Relaxed structures: Fm-3m Ca(110) on I41/amd Zr9S2(110)

6 cells of Ca(110) on 1 of Zr9S2(110), with [1-14] along [1-11]; the film is strained by +1.7% and −0.3% in the plane and −0.2% along its normal. The learned potential PET-MAD placed the film on the substrate, for up to three pairs of terminations. DFT then relaxed up to 6 Å on each side of the interface, with the rest of the substrate held and the rest of the film rigid, and the same atoms of each slab alone.

The interface (Ca36S16Zr72), relaxed in r2SCAN+rVV10:
124
Lattice="11.8292 0 0 -3.7353 11.2239 0 0 0 38.4" pbc="T T F"
S 5.917 0.004 7.232
Zr 0.336 4.35 7.177
Zr 7.764 6.864 7.179
S 1.934 2.4 7.394
S 6.157 8.813 7.392
Zr 5.946 4.395 7.583
Zr 2.129 6.822 7.588
S 9.96 5.609 7.782
Zr 4.362 1.848 7.986
Zr 3.733 9.38 7.983
Zr 10.1 0.097 8.589
Zr -2.015 11.127 8.584
Zr 9.568 3.206 8.778
Zr -1.479 8.015 8.787
Zr 2.93 4.471 8.986
Zr 5.166 6.748 8.98
Zr 7.169 1.092 9.306
Zr 0.926 10.136 9.307
Zr 0.514 2.455 9.758
Zr 7.582 8.768 9.753
Zr -0.064 5.602 9.86
Zr 8.166 5.626 9.863
Zr 5.699 3.804 10.389
Zr 2.403 7.421 10.392
S -0.001 -0.001 10.601
Zr 3.826 1.429 10.837
Zr 4.272 9.798 10.837
S 8.111 3.069 10.926
S -0.009 8.159 10.926
S 4.05 5.613 11.223
Zr 9.619 1.042 11.391
Zr -1.527 10.181 11.392
Zr -1.293 3.957 11.941
Zr 9.386 7.269 11.939
Zr 1.86 4.385 12.103
Zr 6.234 6.841 12.099
Zr 6.526 1.434 12.42
Zr 1.568 9.79 12.42
Zr 0.612 1.434 12.838
Zr 7.482 9.79 12.838
Zr 7.775 4.387 13.172
Zr 0.319 6.837 13.172
Zr 4.605 3.959 13.345
Zr 3.489 7.265 13.345
Zr 3.679 1.001 13.863
Zr 4.415 10.223 13.863
S -1.868 5.612 14.053
Zr 9.738 1.508 14.359
S 2.202 3.054 14.359
S 5.892 8.17 14.359
Zr -1.644 9.716 14.359
S 5.915 0 14.664
Zr -0.208 3.816 14.905
Zr 8.307 7.411 14.893
Zr 2.28 5.63 15.411
Zr 5.801 5.603 15.413
Zr 6.383 2.48 15.529
Zr 1.697 8.745 15.537
Zr 1.147 1.026 15.803
Zr 6.938 10.186 15.808
Zr 8.78 4.609 16.345
Zr -0.668 6.622 16.33
Zr 3.577 3.138 16.639
Zr 4.476 8.072 16.628
Zr 4.177 0.009 16.773
Zr 3.896 11.195 16.777
Zr 10.176 1.822 17.291
Zr -2.087 9.387 17.306
S 4.015 5.583 17.496
S 7.733 2.539 17.773
S 0.385 8.671 17.823
Zr 0.272 4.085 18.014
Zr 7.736 7.117 17.951
S 8.087 11.21 18.007
Zr 6.254 4.587 18.423
Zr 1.84 6.607 18.48
Zr 2.09 1.378 18.715
Zr 5.976 9.857 18.727
Zr 5.323 1.657 18.91
Zr 2.775 9.563 18.991
Zr -1.343 7.073 19.287
Zr 9.347 4.107 19.394
Zr 4.585 7.077 19.629
Zr 3.613 4.104 19.746
Zr 8.133 0.989 19.811
Zr -0.055 10.313 19.786
Zr 11.033 1.419 20.117
Zr -2.963 9.886 20.205
Ca 7.452 6.812 21.23
Ca 0.6 4.667 21.317
Ca 7.061 3.355 21.783
Ca 2.169 1.301 21.937
Ca 5.562 9.909 21.906
Ca -0.346 8.235 22.145
Ca 5.685 0.059 22.89
Ca 3.047 7.379 22.882
Ca 10.476 1.888 23.5
Ca 4.13 3.968 23.558
Ca 9.623 5.571 23.684
Ca 8.547 9.57 23.799
Ca 6.261 6.664 25.231
Ca 1.005 4.769 25.391
Ca 7.418 2.869 25.544
Ca 2.348 1.054 25.612
Ca -0.068 8.507 25.639
Ca 4.929 10.318 25.555
Ca 5.525 0.074 27.446
Ca 10.817 1.944 27.446
Ca 4.28 3.815 27.446
Ca 9.572 5.686 27.446
Ca 3.035 7.556 27.446
Ca 8.327 9.427 27.446
Ca 2.252 1 29.377
Ca 7.544 2.871 29.377
Ca 1.007 4.741 29.377
Ca 6.299 6.612 29.377
Ca -0.238 8.483 29.377
Ca 5.054 10.353 29.377
Ca 5.523 0.06 31.251
Ca 10.815 1.931 31.251
Ca 4.278 3.801 31.251
Ca 9.57 5.672 31.251
Ca 3.033 7.543 31.251
Ca 8.325 9.413 31.251

The strained slab of Fm-3m Ca(110) alone (Ca36), relaxed in r2SCAN+rVV10:
36
Lattice="11.8292 0 0 -3.7353 11.2239 0 0 0 23.04" pbc="T T F"
Ca 2.223 1.019 6.748
Ca 7.507 2.889 6.747
Ca 6.268 6.634 6.749
Ca -0.277 8.497 6.748
Ca 5.017 10.371 6.746
Ca 0.97 4.757 6.75
Ca 5.484 0.086 8.605
Ca 10.774 1.954 8.601
Ca 4.241 3.83 8.603
Ca 9.532 5.696 8.606
Ca 2.994 7.567 8.6
Ca 8.288 9.441 8.604
Ca 2.216 1.023 10.519
Ca 7.51 2.889 10.52
Ca 0.972 4.759 10.52
Ca 6.263 6.63 10.523
Ca -0.273 8.503 10.521
Ca 5.019 10.37 10.519
Ca 5.488 0.079 12.488
Ca 10.78 1.95 12.488
Ca 4.243 3.821 12.488
Ca 9.535 5.691 12.488
Ca 2.998 7.562 12.488
Ca 8.29 9.433 12.488
Ca 2.215 1.006 14.42
Ca 7.507 2.877 14.42
Ca 0.97 4.747 14.42
Ca 6.262 6.618 14.42
Ca -0.275 8.489 14.42
Ca 5.016 10.359 14.42
Ca 5.485 0.066 16.294
Ca 10.777 1.937 16.294
Ca 4.24 3.807 16.294
Ca 9.532 5.678 16.294
Ca 2.995 7.548 16.294
Ca 8.287 9.419 16.294

The interface (Ca36S16Zr72), relaxed in r2SCAN+rVV10:
124
Lattice="11.8292 0 0 -3.7353 11.2239 0 0 0 38.4" pbc="T T F"
Zr 10.127 0.195 7.31
Zr -2.023 11.031 7.309
Zr 9.738 3.088 7.475
Zr -1.637 8.139 7.47
Zr 2.969 4.521 7.806
Zr 5.12 6.718 7.811
Zr 7.193 1.231 8.008
Zr 0.889 9.996 8
Zr -0.156 5.579 8.529
Zr 8.25 5.641 8.531
Zr 0.535 2.426 8.559
Zr 7.568 8.802 8.553
Zr 5.785 3.94 9.049
Zr 2.307 7.283 9.043
Zr 3.834 1.518 9.241
Zr 4.268 9.699 9.246
S 0.003 0.002 9.325
S 8.183 3.123 9.54
S -0.087 8.107 9.541
S 4.048 5.616 9.909
Zr 9.573 0.997 10.056
Zr -1.478 10.228 10.063
Zr -1.302 3.965 10.57
Zr 9.397 7.26 10.568
Zr 1.829 4.419 10.699
Zr 6.271 6.801 10.7
Zr 6.515 1.472 10.981
Zr 1.584 9.751 10.976
Zr 0.643 1.442 11.484
Zr 7.448 9.781 11.479
Zr 7.757 4.375 11.819
Zr 0.337 6.85 11.82
Zr 4.615 3.941 11.942
Zr 3.478 7.285 11.941
Zr 3.679 1.001 12.477
Zr 4.415 10.223 12.477
S -1.868 5.612 12.667
Zr 9.738 1.508 12.973
S 2.202 3.054 12.973
S 5.892 8.17 12.973
Zr -1.644 9.716 12.973
S 5.915 0 13.278
Zr -0.212 3.807 13.468
Zr 8.306 7.417 13.468
Zr 2.303 5.62 13.987
Zr 5.791 5.604 13.987
Zr 6.386 2.462 14.16
Zr 1.708 8.762 14.16
Zr 1.167 1.033 14.493
Zr 6.926 10.191 14.493
Zr 8.794 4.579 14.911
Zr -0.7 6.645 14.911
Zr 3.581 3.139 15.215
Zr 4.513 8.082 15.216
Zr 4.152 0.013 15.388
Zr 3.94 11.21 15.388
Zr 10.177 1.786 15.977
Zr -2.085 9.436 15.977
S 4.045 5.611 16.091
S 7.751 2.557 16.434
S 0.341 8.665 16.435
Zr 0.177 4.115 16.461
Zr 7.912 7.106 16.462
S 11.827 -0.001 16.774
Zr 6.275 4.611 16.947
Zr 1.816 6.611 16.951
Zr 5.357 1.666 17.412
Zr 2.733 9.558 17.411
Zr 2.196 1.222 17.579
Zr 5.894 9.999 17.58
Zr 9.34 4.133 18.008
Zr -1.252 7.086 18.006
Zr 3.309 4.18 18.303
Zr 4.782 7.04 18.304
Zr 8.081 1.097 18.577
Zr 0.007 10.123 18.578
Zr 11.191 1.602 18.908
Zr -3.103 9.616 18.906
Zr 0.349 4.688 19.432
Zr 7.743 6.533 19.438
S 2.176 11.221 19.494
S 1.791 2.553 19.769
S 6.297 8.666 19.772
Zr 5.646 4.46 19.867
Zr 2.45 6.753 19.874
Zr 4.294 1.893 20.185
S 9.96 5.608 20.179
Zr 3.793 9.324 20.185
Ca 8.49 3.227 21.2
Ca -0.405 7.987 21.199
Ca 1.88 0.292 21.341
Ca 6.204 10.927 21.341
Ca 2.206 4.141 21.974
Ca 5.867 7.07 21.97
Ca 2.172 11.218 22.612
Ca 9.95 5.608 23.323
Ca 5.21 3.626 23.38
Ca 2.865 7.587 23.383
Ca -0.526 2.037 23.608
Ca 8.601 9.176 23.603
Ca 2.81 1.038 25.099
Ca 5.265 10.172 25.098
Ca 8.046 2.7 25.362
Ca 0.027 8.508 25.362
Ca 1.397 4.731 25.511
Ca 6.677 6.48 25.509
Ca 11.198 1.859 27.296
Ca 4.661 3.73 27.296
Ca 9.953 5.601 27.296
Ca 3.416 7.471 27.296
Ca 8.708 9.342 27.296
Ca 2.17 11.213 27.296
Ca 2.633 0.915 29.227
Ca 7.925 2.786 29.227
Ca 1.388 4.657 29.227
Ca 6.68 6.527 29.227
Ca 0.143 8.398 29.227
Ca 5.434 10.268 29.227
Ca 11.195 1.846 31.101
Ca 4.658 3.716 31.101
Ca 9.95 5.587 31.101
Ca 3.413 7.458 31.101
Ca 8.705 9.329 31.101
Ca 2.168 11.199 31.101

The interface (Ca36S16Zr72), relaxed in r2SCAN+rVV10:
124
Lattice="11.8292 0 0 -3.7353 11.2239 0 0 0 38.4" pbc="T T F"
Zr 2.872 4.545 7.02
Zr 5.222 6.684 7.018
Zr 0.788 2.506 7.794
Zr 8.146 5.54 7.788
Zr -0.047 5.678 7.785
Zr 7.303 8.73 7.793
Zr 5.793 3.939 8.245
Zr 2.309 7.286 8.252
S 0.005 -0.001 8.388
S 8.169 2.98 8.649
S -0.072 8.242 8.641
Zr 4.461 9.274 8.64
Zr 3.639 1.947 8.653
Zr 9.534 0.797 9.11
S 4.053 5.616 9.119
Zr -1.434 10.416 9.113
Zr -1.298 3.957 9.676
Zr 9.39 7.268 9.676
Zr 1.816 4.461 9.952
Zr 6.284 6.768 9.953
Zr 6.487 1.483 10.161
Zr 1.616 9.741 10.155
Zr 0.614 1.478 10.587
Zr 7.481 9.748 10.59
Zr 7.782 4.333 10.97
Zr 0.309 6.9 10.97
Zr 4.61 3.928 11.134
Zr 3.484 7.295 11.137
Zr 3.673 0.988 11.564
Zr 4.422 10.231 11.562
S -1.867 5.613 11.814
Zr 9.727 1.482 12.043
Zr -1.633 9.743 12.042
S 2.198 3.037 12.168
S 5.897 8.187 12.168
S 2.178 11.22 12.374
Zr -0.212 3.807 12.616
Zr 8.306 7.417 12.616
Zr 2.303 5.62 13.134
Zr 5.791 5.604 13.134
Zr 6.386 2.462 13.307
Zr 1.708 8.762 13.307
Zr 1.167 1.033 13.641
Zr 6.926 10.191 13.641
Zr 8.794 4.579 14.059
Zr -0.7 6.645 14.059
Zr 3.575 3.15 14.393
Zr 4.519 8.073 14.393
Zr 4.17 0.007 14.566
Zr 3.924 11.216 14.566
Zr 10.194 1.804 15.033
Zr -2.088 9.425 15.051
S 4.029 5.585 15.322
S 7.769 2.57 15.537
Zr 0.289 4.095 15.64
Zr 7.836 7.129 15.611
S 0.327 8.652 15.562
S 0.014 0.008 15.888
Zr 6.288 4.617 16.154
Zr 1.813 6.597 16.183
Zr 2.736 9.555 16.525
Zr 5.334 1.656 16.585
Zr 5.92 9.976 16.716
Zr 2.196 1.263 16.762
Zr 9.383 4.173 17.021
Zr -1.272 7.065 17.065
Zr 4.636 7.125 17.453
Zr 8.147 1.154 17.724
Zr 3.511 4.141 17.654
Zr -0.071 9.986 17.837
Zr -0.514 1.702 18.012
Zr 8.65 9.519 18.034
S 2.165 11.147 18.591
Zr 0.482 4.795 18.679
Zr 7.714 6.417 18.654
S 6.28 8.605 19.027
S 1.85 2.58 19.148
Zr 6.262 3.674 19.055
S -1.824 5.586 19.16
Zr 1.817 7.445 19.219
Zr 3.872 9.462 19.401
Zr 4.263 1.608 19.515
Zr 9.177 3.153 19.824
Zr 1.715 0.037 20.017
Zr 10.058 0.024 19.953
Zr -1.15 7.963 20.068
Ca 4.74 6.305 20.519
Zr 7.226 0.942 20.704
Zr 0.88 10.146 20.877
Ca 0.014 2.875 21.497
Ca 7.591 8.726 21.606
Ca 3.364 3.474 21.881
Ca 7.115 3.985 22.226
Ca 3.732 9.307 22.52
Ca 1.401 6.618 22.624
Ca 1.829 0.201 23.428
Ca 9.576 0.885 23.47
Ca 9.643 6.314 23.579
Ca 5.54 0.902 23.734
Ca 5.39 6.412 24.114
Ca -0.012 3.592 25.409
Ca 0.116 9.02 25.439
Ca 7.786 9.129 25.622
Ca 3.768 3.526 25.687
Ca 7.788 3.55 25.77
Ca 3.924 9.309 25.956
Ca 1.876 0.758 27.603
Ca 5.819 0.758 27.603
Ca 9.763 0.758 27.603
Ca -1.963 6.37 27.603
Ca 1.98 6.37 27.603
Ca 5.923 6.37 27.603
Ca -0.05 3.557 29.535
Ca 3.893 3.557 29.535
Ca 7.836 3.557 29.535
Ca 0.054 9.169 29.535
Ca 3.997 9.169 29.535
Ca 7.94 9.169 29.535
Ca 1.864 0.752 31.408
Ca 5.808 0.752 31.408
Ca 9.751 0.752 31.408
Ca -1.975 6.364 31.408
Ca 1.968 6.364 31.408
Ca 5.911 6.364 31.408
